Relaxed crystal structures

GaAlAsP (P3m1), relaxed in r2SCAN+rVV10:
{"group": "P3m1", "cell": {"a": 3.916, "c": 6.454}, "sites": [["Ga", "1b", "1/3", "2/3", 0], ["As", "1b", "1/3", "2/3", 0.3794], ["Al", "1c", "2/3", "1/3", 0.5126], ["P", "1c", "2/3", "1/3", 0.8807]]}

ThBeP2 (I-42d), relaxed in r2SCAN+rVV10:
{"group": "I-42d", "cell": {"a": 6.629, "c": 6.844}, "sites": [["Be", "4a", 0, 0, 0], ["Th", "4b", 0, 0, 0.5], ["P", "8d", 0.1679, 0.25, 0.125]]}

ScGa3P4 (I-42m), relaxed in r2SCAN+rVV10:
{"group": "I-42m", "cell": {"a": 5.57, "c": 11.139}, "sites": [["Sc", "2a", 0, 0, 0], ["Ga", "2b", 0, 0, 0.5], ["Ga", "4d", 0, 0.5, 0.25], ["P", "8i", 0.2636, 0.2636, 0.1304]]}

BeGaPTe (P3m1), relaxed in r2SCAN+rVV10:
{"group": "P3m1", "cell": {"a": 3.896, "c": 6.459}, "sites": [["Ga", "1b", "1/3", "2/3", 0], ["Te", "1b", "1/3", "2/3", 0.4132], ["Be", "1c", "2/3", "1/3", 0.552], ["P", "1c", "2/3", "1/3", 0.8862]]}
